Relaxed surfaces of FePd15Sn4 (P4/mmm)

Miller indices refer to the conventional cell with roughly a = 4.0 Å, c = 20.0 Å. A slab's termination, or an adsorbate's site, needn't be the most stable one. Unless it was free, the lattice is the bulk crystal's, which may come from another functional.

A (113) slab (4 Fe, 60 Pd and 16 Sn atoms, net moment 18.7 μB), relaxed in r2SCAN with the first 32 atoms held:
80
Lattice="5.6336 0 0 2.8168 21.5184 0 0 0 25.5939" pbc="T T F"
Pd 1.408 10.033 10.741
Pd 4.225 10.033 10.741
Sn 2.817 7.631 11.246
Pd 5.634 7.63 11.246
Pd 4.225 18.24 11.182
Pd 7.042 18.24 11.182
Pd 1.408 5.228 11.752
Pd 4.225 5.228 11.752
Pd 2.817 15.987 11.752
Fe 5.634 15.987 11.752
Pd 2.817 2.826 12.257
Sn 5.634 2.826 12.257
Pd 4.225 13.735 12.321
Pd 7.042 13.735 12.321
Pd 1.408 0.423 12.763
Pd 4.225 0.423 12.763
Sn 2.817 11.337 12.829
Pd 5.634 11.319 12.821
Pd 1.408 8.927 13.331
Pd 4.225 8.927 13.331
Pd 2.817 19.55 13.273
Sn 5.634 19.531 13.265
Pd 2.817 6.524 13.836
Sn 5.634 6.525 13.837
Pd 4.225 17.134 13.773
Pd 7.042 17.134 13.773
Pd 1.408 4.122 14.342
Pd 4.225 4.122 14.342
Fe 2.817 14.881 14.342
Pd 5.634 14.881 14.342
Sn 2.817 1.719 14.848
Pd 5.634 1.72 14.848
Pd 4.179 15.871 7.308
Pd 7.088 15.871 7.308
Sn 2.817 13.501 7.66
Pd 5.634 13.507 7.69
Pd 4.226 11.132 8.179
Pd 7.041 11.132 8.179
Sn 5.634 8.738 8.639
Pd 2.817 8.742 8.699
Pd 4.189 19.209 8.679
Pd 7.079 19.209 8.679
Pd 1.409 6.358 9.194
Pd 4.225 6.358 9.194
Fe 2.817 17.043 9.218
Pd 5.634 17.012 9.256
Sn 2.817 3.963 9.652
Pd 5.634 3.961 9.697
Pd 4.225 14.773 9.776
Pd 7.043 14.773 9.776
Pd 1.414 1.579 10.201
Pd 4.22 1.579 10.201
Sn 5.634 12.408 10.228
Pd 2.817 12.395 10.253
Sn 2.817 20.723 10.509
Pd 5.634 20.673 10.647
Pd 4.251 12.519 14.934
Pd 7.016 12.519 14.934
Pd 4.224 20.86 15.338
Pd 7.043 20.86 15.338
Pd 2.817 10.167 15.412
Sn 5.634 10.145 15.456
Sn 2.817 18.474 15.838
Pd 5.634 18.488 15.807
Pd 1.406 7.776 15.892
Pd 4.227 7.776 15.892
Sn 2.817 5.41 16.441
Pd 5.634 5.395 16.395
Pd 4.243 16.09 16.422
Pd 7.024 16.09 16.422
Fe 5.634 13.923 16.608
Pd 2.817 13.857 16.741
Pd 1.412 3.014 16.902
Pd 4.222 3.014 16.902
Pd 2.817 0.637 17.393
Sn 5.634 0.67 17.448
Pd 4.22 19.803 17.888
Pd 7.047 19.803 17.888
Sn 5.634 17.495 18.345
Pd 2.817 17.443 18.374

A (113) slab (4 Fe, 60 Pd and 16 Sn atoms, net moment 18.5 μB), relaxed in r2SCAN with the first 32 atoms held:
80
Lattice="5.6336 0 0 2.8168 21.5184 0 0 0 24.1367" pbc="T T F"
Pd 1.408 3.742 10.236
Pd 4.225 3.742 10.236
Pd 2.817 14.637 10.294
Sn 5.634 14.656 10.302
Sn 5.634 1.332 10.738
Pd 2.817 1.35 10.746
Pd 4.225 12.246 10.805
Pd 7.042 12.246 10.805
Pd 4.225 20.453 11.246
Pd 7.042 20.453 11.246
Sn 2.817 9.843 11.31
Pd 5.634 9.842 11.31
Pd 1.408 7.441 11.816
Pd 4.225 7.441 11.816
Pd 2.817 18.2 11.816
Fe 5.634 18.2 11.816
Pd 2.817 5.039 12.321
Sn 5.634 5.038 12.321
Pd 4.225 15.947 12.385
Pd 7.042 15.947 12.385
Pd 1.408 2.635 12.827
Pd 4.225 2.635 12.827
Sn 2.817 13.55 12.893
Pd 5.634 13.531 12.885
Sn 2.817 0.225 13.329
Pd 5.634 0.244 13.337
Pd 4.225 11.14 13.395
Pd 7.042 11.14 13.395
Pd 4.225 19.346 13.837
Pd 7.042 19.346 13.837
Pd 2.817 8.736 13.9
Sn 5.634 8.737 13.901
Pd 2.817 7.192 7.247
Sn 5.634 7.119 7.256
Pd 4.181 18.118 7.361
Pd 7.086 18.118 7.361
Pd 1.412 4.8 7.698
Pd 4.222 4.8 7.698
Sn 2.817 15.756 7.725
Pd 5.634 15.753 7.764
Sn 2.817 2.407 8.149
Pd 5.634 2.435 8.192
Pd 4.226 13.38 8.248
Pd 7.041 13.38 8.248
Pd 1.386 0.041 8.68
Pd 4.247 0.041 8.68
Pd 2.817 10.977 8.747
Sn 5.634 11.016 8.699
Pd 1.389 8.609 9.161
Pd 4.244 8.609 9.161
Fe 2.817 19.303 9.269
Pd 5.634 19.311 9.274
Sn 2.817 6.16 9.732
Pd 5.634 6.149 9.769
Pd 4.23 17.043 9.84
Pd 7.037 17.043 9.84
Pd 1.407 6.322 14.363
Pd 4.226 6.322 14.363
Pd 5.634 17.078 14.394
Fe 2.817 17.088 14.455
Pd 5.634 3.9 14.924
Sn 2.817 3.862 15.019
Pd 4.25 14.744 15.005
Pd 7.017 14.744 15.005
Pd 1.406 1.506 15.391
Pd 4.227 1.506 15.391
Pd 2.817 12.394 15.467
Sn 5.634 12.377 15.52
Sn 2.817 20.69 15.915
Pd 5.634 20.669 15.884
Pd 1.407 10.018 15.956
Pd 4.227 10.018 15.956
Pd 5.634 7.661 16.418
Pd 4.22 18.322 16.398
Pd 7.047 18.322 16.398
Sn 2.817 7.658 16.466
Fe 5.634 16.174 16.68
Pd 2.817 16.079 16.83
Pd 1.413 5.328 16.859
Pd 4.221 5.328 16.859

A (001) slab (1 Fe, 15 Pd and 4 Sn atoms, net moment 4.9 μB), relaxed in r2SCAN with the first 8 atoms held:
20
Lattice="3.9836 0 0 0 3.9836 0 0 0 32.0643" pbc="T T F"
Sn 0 0 12.842
Pd 1.992 1.992 12.862
Pd 1.992 0 14.861
Pd 0 1.992 14.861
Sn 0 0 16.872
Pd 1.992 1.992 16.873
Pd 1.992 0 18.883
Pd 0 1.992 18.883
Pd 1.992 0 7.219
Pd 0 1.992 7.219
Fe 0 0 8.936
Pd 1.992 1.992 9.013
Pd 1.992 0 10.853
Pd 0 1.992 10.853
Sn 0 0 20.836
Pd 1.992 1.992 20.927
Pd 1.992 0 22.913
Pd 0 1.992 22.913
Sn 0 0 24.843
Pd 1.992 1.992 24.912

A (112) slab (4 Fe, 60 Pd and 16 Sn atoms, net moment 18.6 μB), relaxed in r2SCAN with the first 32 atoms held:
80
Lattice="5.6336 0 0 0 20.5759 0 0 0 24.8197" pbc="T T F"
Pd 1.408 3.72 10.356
Pd 4.225 3.72 10.356
Sn 0 9.909 10.653
Pd 2.817 9.908 10.653
Pd 1.408 16.099 10.951
Pd 4.225 16.099 10.951
Pd 0 1.412 11.163
Sn 2.817 1.393 11.158
Pd 1.408 7.589 11.457
Pd 4.225 7.589 11.457
Sn 0 13.785 11.757
Pd 2.817 13.765 11.751
Pd 1.408 19.654 11.963
Pd 4.225 19.654 11.963
Pd 0 5.27 12.261
Sn 2.817 5.269 12.261
Pd 1.408 11.457 12.558
Pd 4.225 11.457 12.558
Fe 0 17.491 12.812
Pd 2.817 17.491 12.812
Pd 1.408 2.949 13.065
Pd 4.225 2.949 13.065
Pd 0 9.136 13.362
Sn 2.817 9.137 13.362
Pd 1.408 15.328 13.66
Pd 4.225 15.328 13.66
Sn 0 0.621 13.867
Pd 2.817 0.641 13.872
Pd 1.408 6.817 14.166
Pd 4.225 6.817 14.166
Pd 0 12.994 14.46
Sn 2.817 13.013 14.466
Pd 1.415 12.915 7.281
Pd 4.219 12.915 7.281
Pd 2.817 18.978 7.545
Fe 0 18.904 7.72
Pd 1.405 4.457 7.769
Pd 4.228 4.457 7.769
Pd 0 10.652 8.01
Sn 2.817 10.658 7.966
Pd 1.405 16.82 8.27
Pd 4.229 16.82 8.27
Sn 0 2.203 8.445
Pd 2.817 2.175 8.473
Pd 1.415 8.382 8.772
Pd 4.218 8.382 8.772
Pd 0 14.54 9.046
Sn 2.817 14.549 8.967
Pd 1.386 20.498 9.219
Pd 4.247 20.498 9.219
Sn 0 6.102 9.442
Pd 2.817 6.067 9.549
Pd 1.406 12.229 9.887
Pd 4.228 12.229 9.887
Fe 2.817 18.254 10.039
Pd 0 18.277 10.116
Pd 1.402 18.9 14.629
Pd 4.231 18.9 14.629
Pd 2.817 4.487 14.93
Sn 0 4.473 14.969
Pd 1.395 10.644 15.342
Pd 4.239 10.644 15.342
Fe 2.817 16.75 15.445
Pd 0 16.726 15.453
Pd 1.425 2.13 15.842
Pd 4.209 2.13 15.842
Pd 2.817 8.348 16.045
Sn 0 8.346 16.084
Pd 1.433 14.609 16.341
Pd 4.2 14.609 16.341
Pd 0 20.419 16.55
Sn 2.817 20.378 16.567
Pd 1.406 6.058 16.82
Pd 4.228 6.058 16.82
Pd 2.817 12.287 17.071
Sn 0 12.35 17.054
Pd 1.449 18.104 17.226
Pd 4.184 18.104 17.226
Pd 0 3.758 17.582
Sn 2.817 3.827 17.556

A (100) slab (3 Fe, 45 Pd and 12 Sn atoms, net moment 13.8 μB), relaxed in r2SCAN with the first 20 atoms held:
60
Lattice="3.9836 0 0 0 19.7897 0 0 0 24.239" pbc="T T F"
Fe 0 0 11.124
Pd 1.992 1.848 11.124
Sn 0 3.854 11.124
Pd 1.992 5.873 11.124
Sn 0 7.884 11.124
Pd 1.992 9.895 11.124
Sn 0 11.906 11.124
Pd 1.992 13.917 11.124
Sn 0 15.936 11.124
Pd 1.992 17.942 11.124
Pd 1.992 0 13.115
Pd 0 1.848 13.115
Pd 1.992 3.874 13.115
Pd 0 5.873 13.115
Pd 1.992 7.885 13.115
Pd 0 9.895 13.115
Pd 1.992 11.905 13.115
Pd 0 13.917 13.115
Pd 1.992 15.916 13.115
Pd 0 17.942 13.115
Pd 1.992 1.84 7.145
Pd 1.992 5.857 7.105
Pd 1.992 9.895 7.11
Pd 1.992 13.933 7.105
Pd 1.992 17.95 7.145
Sn 0 3.811 7.179
Sn 0 7.874 7.193
Sn 0 11.915 7.193
Sn 0 15.979 7.179
Fe 0 0 7.407
Pd 1.992 0 9.143
Pd 0 1.882 9.139
Pd 1.992 3.893 9.115
Pd 0 5.877 9.097
Pd 1.992 7.884 9.101
Pd 0 9.895 9.105
Pd 1.992 11.906 9.101
Pd 0 13.913 9.097
Pd 1.992 15.897 9.115
Pd 0 17.908 9.139
Pd 1.992 1.854 15.07
Pd 1.992 5.876 15.084
Pd 1.992 9.895 15.085
Pd 1.992 13.914 15.084
Pd 1.992 17.936 15.07
Fe 0 0 15.153
Sn 0 3.876 15.166
Sn 0 7.89 15.19
Sn 0 11.899 15.19
Sn 0 15.914 15.166
Pd 1.992 0 17.011
Pd 0 1.859 16.987
Pd 1.992 3.86 17.019
Pd 0 5.867 17.029
Pd 1.992 7.883 17.033
Pd 0 9.895 17.038
Pd 1.992 11.907 17.033
Pd 0 13.923 17.029
Pd 1.992 15.93 17.019
Pd 0 17.931 16.987

A (111) slab (4 Fe, 60 Pd and 16 Sn atoms, net moment 18.9 μB), relaxed in r2SCAN with the first 28 atoms held:
80
Lattice="5.6336 0 0 2.8168 19.9891 0 0 0 25.412" pbc="T T F"
Pd 1.408 8.804 11.04
Pd 4.225 8.804 11.04
Pd 2.817 18.798 11.04
Fe 5.634 18.798 11.04
Sn 2.817 2.624 11.583
Pd 5.634 2.644 11.586
Pd 4.225 12.786 11.607
Pd 7.042 12.786 11.607
Sn 2.817 6.614 12.151
Pd 5.634 6.615 12.151
Pd 4.225 16.77 12.174
Pd 7.042 16.77 12.174
Pd 1.408 0.44 12.695
Pd 4.225 0.44 12.695
Sn 2.817 10.596 12.718
Pd 5.634 10.595 12.717
Pd 1.408 4.425 13.262
Pd 4.225 4.425 13.262
Sn 2.817 14.586 13.285
Pd 5.634 14.566 13.283
Pd 1.408 8.407 13.829
Pd 4.225 8.407 13.829
Fe 2.817 18.401 13.829
Pd 5.634 18.401 13.829
Pd 2.817 2.247 14.374
Sn 5.634 2.227 14.372
Pd 4.225 12.389 14.395
Pd 7.042 12.389 14.395
Pd 5.634 11.345 7.226
Sn 2.817 11.284 7.259
Pd 1.405 5.185 7.821
Pd 4.228 5.185 7.821
Sn 2.817 15.345 7.812
Pd 5.634 15.325 7.784
Pd 1.41 9.186 8.287
Pd 4.223 9.186 8.287
Pd 5.634 19.172 8.423
Fe 2.817 19.144 8.593
Pd 2.817 3.037 8.834
Sn 5.634 3.057 8.803
Pd 4.215 13.159 8.759
Pd 7.052 13.159 8.759
Sn 5.634 7.02 9.272
Pd 4.211 17.116 9.349
Pd 7.056 17.116 9.349
Pd 2.817 7.028 9.354
Pd 1.389 0.905 9.87
Pd 4.245 0.905 9.87
Sn 5.634 10.971 9.936
Pd 2.817 10.993 9.966
Pd 1.413 4.838 10.502
Pd 4.22 4.838 10.502
Pd 2.817 14.934 10.514
Sn 5.634 14.958 10.519
Pd 2.817 6.198 14.9
Sn 5.634 6.198 14.947
Pd 4.224 16.329 14.906
Pd 7.043 16.329 14.906
Pd 1.408 0.082 15.43
Pd 4.226 0.082 15.43
Pd 2.817 10.176 15.511
Sn 5.634 10.198 15.601
Pd 1.424 3.979 16.126
Pd 4.21 3.979 16.126
Pd 2.817 14.194 16.1
Sn 5.634 14.189 16.201
Pd 2.817 18.025 16.444
Fe 5.634 18.008 16.511
Pd 1.41 8.006 16.571
Pd 4.224 8.006 16.571
Pd 4.223 12.012 17.069
Pd 7.045 12.012 17.069
Sn 2.817 1.766 17.177
Pd 5.634 1.809 17.152
Pd 5.634 5.828 17.628
Sn 2.817 5.887 17.586
Pd 4.265 16.098 17.615
Pd 7.003 16.098 17.615
Pd 4.265 19.563 18.095
Pd 7.002 19.563 18.095
